Relaxed point defects in TaV3C (Pnma)

Each is one defect in a periodic cell, named by the atoms that it adds and removes. Nearby atoms may have rearranged, and its site needn't be the most stable one. Unless it was free, the lattice is the bulk crystal's, which may come from another functional.

One interstitial He atom (C16HeTa16V48), relaxed in r2SCAN with the lattice free:
81
Lattice="7.7298 6.1336 -0.0075 -7.7298 6.1336 0.0075 -0.01 -6.1336 10.2783" pbc="T T T"
Ta 1.312 3.833 0.191
Ta -6.415 6.899 0.199
Ta 1.312 6.901 0.191
Ta 1.315 9.968 0.191
V -3.516 3.837 0.824
V 4.211 3.832 0.822
V -3.516 6.897 0.824
V 4.211 6.902 0.822
C 2.746 2.298 1.328
C -4.983 5.367 1.337
C 2.745 5.367 1.329
C 2.746 8.435 1.328
V -1.204 0.762 2.239
V -1.194 3.834 2.229
V -1.194 6.899 2.229
V -1.204 9.972 2.239
V 0.752 -0.767 2.393
V 0.755 2.295 2.393
V 0.755 5.367 2.389
V 0.755 8.439 2.393
V -3.109 2.291 2.73
V 4.621 2.31 2.723
V -3.107 5.367 2.729
V 4.613 5.367 2.731
V 2.67 0.765 2.891
V -5.06 3.835 2.899
V 2.661 3.833 2.892
V 2.661 6.901 2.892
C -1.13 -0.767 3.8
C -1.111 2.289 3.791
C -1.106 5.367 3.795
C -1.111 8.445 3.791
V 0.337 -2.295 4.314
V 0.337 0.762 4.314
V 0.358 3.83 4.307
V 0.358 6.904 4.307
Ta -2.562 0.757 4.944
Ta -2.491 3.742 4.879
Ta 5.168 3.844 4.936
Ta -2.491 6.992 4.879
Ta 2.398 -0.767 5.327
Ta -5.183 2.305 5.34
Ta 2.547 2.295 5.332
Ta 2.55 5.367 5.326
He -3.341 5.367 5.734
V -0.38 -0.767 5.969
V -0.353 2.297 5.96
V 7.377 2.304 5.952
V -0.349 5.367 5.956
C 1.083 -2.304 6.484
C 1.083 0.771 6.484
C 1.115 3.832 6.466
C 1.115 6.902 6.466
V -2.675 -0.767 7.383
V -2.673 2.315 7.386
V 5.057 2.286 7.378
V -4.625 0.77 7.536
V 3.086 0.773 7.55
V 3.105 3.83 7.528
V -2.64 5.367 7.459
V -4.644 3.827 7.557
V -0.77 -2.306 7.884
V -0.77 0.773 7.884
V -0.757 3.836 7.887
V -0.757 6.898 7.887
V 1.19 -3.839 8.037
V 1.18 -0.767 8.041
V 1.19 2.306 8.037
V 1.198 5.367 8.029
C -2.759 -2.302 8.943
C -2.759 0.769 8.943
C 4.977 0.768 8.962
C -2.753 3.832 8.97
V 3.505 2.303 9.449
V -4.229 -0.767 9.452
V 3.504 -0.767 9.452
V -4.224 2.297 9.457
Ta -1.323 -3.834 10.086
Ta -1.324 -0.767 10.078
Ta 6.413 -0.767 10.095
Ta -1.323 2.3 10.086

One interstitial B atom (BC16Ta16V48), relaxed in r2SCAN with the lattice free:
81
Lattice="7.7481 6.1266 -0.0367 -7.7481 6.1266 0.0367 -0.0491 -6.1266 10.3033" pbc="T T T"
Ta 1.31 3.831 0.196
Ta -6.431 6.882 0.227
Ta 1.317 6.906 0.191
Ta 1.318 9.958 0.178
V -3.523 3.831 0.827
V 4.22 3.831 0.816
V -3.523 6.887 0.84
V 4.225 6.902 0.803
C 2.753 2.297 1.322
C 2.753 5.365 1.322
C 2.753 8.432 1.317
C -4.995 5.357 1.354
V -1.189 0.748 2.226
V -1.16 3.831 2.191
V -1.189 6.915 2.226
V -1.205 9.958 2.248
V 0.762 -0.775 2.396
V 0.774 2.285 2.382
V 0.774 5.378 2.382
V 0.762 8.438 2.396
V -3.102 2.29 2.714
V 4.632 2.298 2.712
V -3.102 5.372 2.714
V 4.632 5.364 2.712
V 2.679 0.762 2.886
V -5.067 3.831 2.92
V 2.678 3.831 2.891
V 2.679 6.9 2.886
C -1.063 2.27 3.746
C -1.063 5.392 3.746
C -1.126 -0.767 3.812
C -1.126 8.429 3.812
V 0.355 0.755 4.316
V 0.395 3.831 4.285
V 0.355 6.908 4.316
V -7.401 3.831 4.366
Ta -2.381 3.831 4.752
Ta -2.555 0.768 4.934
Ta 5.168 3.831 4.921
Ta -2.555 6.894 4.934
Ta 2.55 2.287 5.335
Ta 2.55 5.375 5.335
Ta 2.51 -0.776 5.382
Ta -5.238 2.312 5.418
V -0.373 2.305 5.948
V 7.341 2.296 5.929
V -0.373 5.358 5.948
V -0.407 -0.761 5.966
B -3.823 3.831 6.259
C 0.991 -2.295 6.542
C 1.067 0.773 6.474
C 1.094 3.831 6.462
C 1.067 6.89 6.474
V -2.727 -0.756 7.397
V 5.021 2.292 7.361
V -2.759 2.363 7.39
V -2.759 5.299 7.39
V 3.072 3.831 7.535
V -4.695 0.771 7.592
V 3.053 0.765 7.555
V 2.802 -2.295 7.841
V -0.847 -2.295 7.895
V -0.825 0.793 7.879
V -0.802 3.831 7.887
V -0.825 6.87 7.879
V 1.152 2.305 8.036
V 1.152 5.358 8.036
V 1.064 -3.887 8.078
V 1.064 -0.704 8.078
C 4.944 0.761 8.926
C -2.81 -2.295 8.965
C -2.804 0.775 8.962
C -2.793 3.831 9.028
V 3.475 2.297 9.448
V -4.273 -0.762 9.485
V 3.485 -0.729 9.492
V -4.263 2.265 9.529
Ta -1.374 -3.832 10.093
Ta -1.374 -0.759 10.093
Ta 6.385 -0.769 10.072
Ta -1.363 2.304 10.109

One interstitial N atom (C16NTa16V48), relaxed in r2SCAN with the lattice free:
81
Lattice="7.7338 6.1265 0.0301 -7.7338 6.1265 -0.0301 0.0402 -6.1265 10.2875" pbc="T T T"
Ta -6.376 6.87 0.186
Ta 1.358 6.912 0.217
Ta 1.333 9.954 0.192
Ta 1.471 3.828 0.322
V -3.465 3.828 0.787
V -3.48 6.881 0.802
V 4.253 6.9 0.832
V 4.276 3.828 0.851
C -4.949 5.352 1.309
C 2.785 8.43 1.339
C 2.817 2.28 1.382
C 2.817 5.375 1.382
V -1.165 0.771 2.221
V -1.171 3.828 2.241
V -1.165 6.884 2.221
V -1.166 9.954 2.223
V 0.788 -0.767 2.397
V 0.791 2.294 2.407
V 0.791 5.361 2.407
V 0.788 8.422 2.397
V -3.077 2.304 2.722
V -3.077 5.352 2.722
V 4.662 2.285 2.756
V 4.662 5.37 2.756
V 2.707 0.751 2.915
V -5.032 3.828 2.871
V 2.722 3.828 2.939
V 2.707 6.904 2.915
C -1.091 -0.764 3.787
C -1.087 2.299 3.795
C -1.087 5.357 3.795
C -1.091 8.419 3.787
V 0.383 0.77 4.302
V -7.356 3.828 4.26
V 0.383 3.828 4.311
V 0.383 6.885 4.302
Ta -2.523 0.772 4.922
Ta -2.518 3.828 4.932
Ta 5.202 3.828 4.948
Ta -2.523 6.883 4.922
Ta 2.582 -0.772 5.344
Ta -5.152 2.301 5.314
Ta 2.579 2.291 5.35
Ta 2.579 5.364 5.35
V -0.31 -0.741 5.92
V -0.31 8.396 5.92
V -0.316 2.292 5.96
V -0.316 5.363 5.96
C 1.163 -2.299 6.416
C 1.149 0.746 6.491
C 1.144 3.828 6.479
C 1.149 6.909 6.491
V -2.709 -0.716 7.335
V 5.025 2.245 7.365
V -2.637 2.298 7.373
V -2.637 5.357 7.373
V -4.612 0.792 7.537
V -4.584 3.828 7.514
V 3.108 3.828 7.545
V -0.952 -2.299 7.604
V 3.122 0.737 7.567
V -0.738 0.772 7.849
V -0.738 6.883 7.849
V -0.718 3.828 7.875
V 1.229 2.287 8.044
V 1.229 5.368 8.044
V 1.166 -3.751 8.075
V 1.166 -0.847 8.075
C -2.786 -2.299 8.871
C -2.713 0.764 8.941
C -2.697 3.828 8.943
C 5.021 0.765 8.971
N 0.114 -2.299 9.17
V -4.183 -0.767 9.444
V -4.167 2.302 9.45
V 3.567 -0.773 9.48
V 3.551 2.296 9.474
Ta -1.248 -3.811 10
Ta -1.248 -0.787 10
Ta 6.484 -0.758 10.103
Ta -1.25 2.287 10.073

One interstitial F atom (C16FTa16V48), relaxed in r2SCAN with the lattice free:
81
Lattice="7.7345 6.1385 0.0157 -7.7345 6.1385 -0.0157 0.0205 -6.1385 10.3053" pbc="T T T"
Ta 1.291 3.835 0.185
Ta -6.425 6.93 0.19
Ta 1.309 6.879 0.205
Ta 1.496 9.974 0.394
V -3.49 3.835 0.839
V 4.222 3.835 0.821
V -3.534 6.905 0.816
V 4.201 6.904 0.832
C 2.741 2.305 1.336
C 2.741 5.365 1.336
C -4.952 5.382 1.38
C 2.783 8.427 1.396
V -1.213 0.765 2.238
V -1.207 3.835 2.244
V -1.213 6.905 2.238
V 6.507 3.835 2.294
V 0.744 -0.767 2.405
V 0.746 2.302 2.401
V 0.746 5.368 2.401
V 0.744 8.438 2.405
V -3.114 2.292 2.751
V 4.61 2.301 2.757
V -3.114 5.378 2.751
V 4.61 5.369 2.757
V 2.658 0.778 2.916
V -5.044 3.835 2.943
V 2.659 3.835 2.894
V 2.658 6.892 2.916
C -1.129 -0.767 3.813
C -1.126 2.297 3.804
C -1.126 5.373 3.804
C -1.129 8.438 3.813
V 0.345 -2.303 4.319
V 0.345 0.758 4.309
V 0.342 3.835 4.304
V 0.345 6.912 4.309
Ta -2.558 0.76 4.948
Ta -2.558 3.835 4.943
Ta -2.558 6.91 4.948
Ta 5.175 3.835 4.966
Ta -5.187 2.302 5.339
Ta 2.545 2.308 5.332
Ta 2.545 5.363 5.332
Ta 2.548 -0.77 5.355
V -0.344 2.277 5.938
V -0.344 5.393 5.938
V -0.356 -0.774 5.97
V 7.378 2.306 5.985
C 1.107 -2.303 6.485
C 1.114 0.758 6.472
C 1.123 3.835 6.469
C 1.114 6.912 6.472
V -2.665 -0.776 7.397
V -2.712 2.273 7.369
V 5.069 2.308 7.413
V -2.712 5.397 7.369
V -4.641 0.75 7.544
V -4.653 3.835 7.538
V 3.121 3.835 7.538
V 3.093 0.782 7.56
V -0.929 3.835 7.641
V -0.759 -2.303 7.894
V -0.765 0.761 7.875
V -0.765 6.91 7.875
V 1.212 2.27 8.013
V 1.212 5.4 8.013
V 1.193 -3.838 8.051
V 1.193 -0.769 8.051
C -2.811 3.835 8.921
C -2.749 -2.303 8.967
C -2.764 0.757 8.965
C 4.971 0.775 8.981
F -0.037 3.835 9.373
V -4.227 -0.785 9.473
V 3.502 -0.768 9.486
V -4.232 2.3 9.47
V 3.508 2.317 9.489
Ta -1.305 -3.831 10.101
Ta -1.305 -0.776 10.101
Ta 6.363 -0.69 10.109
Ta -1.372 2.222 10.093

One interstitial O atom (C16OTa16V48), relaxed in r2SCAN with the lattice free:
81
Lattice="7.733 6.1292 -0.0267 -7.733 6.1292 0.0267 -0.0351 -6.1292 10.2868" pbc="T T T"
Ta 1.306 3.836 0.179
Ta -6.42 6.893 0.202
Ta 1.313 6.908 0.175
Ta 1.317 9.965 0.167
V -3.513 3.836 0.818
V 4.214 3.836 0.81
V -3.515 6.895 0.827
V 4.218 6.907 0.8
C 2.745 2.3 1.313
C -4.984 5.367 1.331
C 2.745 5.372 1.313
C 2.749 8.435 1.304
V -1.195 0.76 2.214
V -1.177 3.836 2.187
V -1.195 6.913 2.214
V -1.196 9.965 2.229
V 0.757 -0.766 2.374
V 0.762 2.294 2.371
V 0.762 5.379 2.371
V 0.757 8.438 2.374
V -3.11 2.304 2.729
V 4.622 2.304 2.704
V -3.11 5.368 2.729
V 4.622 5.369 2.704
V 2.667 0.766 2.878
V -5.074 3.836 2.878
V 2.669 3.836 2.874
V 2.667 6.907 2.878
C -1.083 2.292 3.746
C -1.083 5.381 3.746
C -1.114 -0.768 3.789
C -1.114 8.44 3.789
V 0.351 0.765 4.295
V -7.361 3.836 4.335
V 0.379 3.836 4.278
V 0.351 6.907 4.295
Ta -2.408 3.836 4.794
Ta -2.542 0.746 4.915
Ta 5.168 3.836 4.912
Ta -2.542 6.926 4.915
Ta 2.547 2.299 5.311
Ta 2.547 5.373 5.311
Ta 2.532 -0.754 5.37
Ta -5.2 2.297 5.396
V -0.38 -0.762 5.941
V -0.37 2.312 5.938
V 7.352 2.305 5.914
V -0.37 5.36 5.938
O -3.824 3.836 6.22
C 1.087 0.772 6.443
C 1.101 3.836 6.443
C 1.087 6.9 6.443
C 1.024 -2.293 6.506
V 5.03 2.296 7.345
V -2.703 -0.753 7.372
V -2.75 2.354 7.357
V -2.75 5.319 7.357
V 3.064 0.78 7.537
V 3.082 3.836 7.511
V -4.669 0.763 7.564
V 2.862 -2.293 7.782
V -0.822 -2.293 7.87
V -0.809 0.797 7.85
V -0.781 3.836 7.877
V -0.809 6.876 7.85
V 1.102 -3.87 8.048
V 1.102 -0.716 8.048
V 1.166 2.307 8.012
V 1.166 5.365 8.012
C -2.789 -2.293 8.936
C -2.783 0.786 8.928
C 4.95 0.757 8.901
C -2.772 3.836 8.988
V 3.485 2.301 9.429
V -4.248 -0.758 9.456
V 3.49 -0.737 9.467
V -4.243 2.28 9.493
Ta 6.38 -0.767 10.046
Ta -1.352 -3.828 10.065
Ta -1.352 -0.758 10.065
Ta -1.353 2.311 10.072
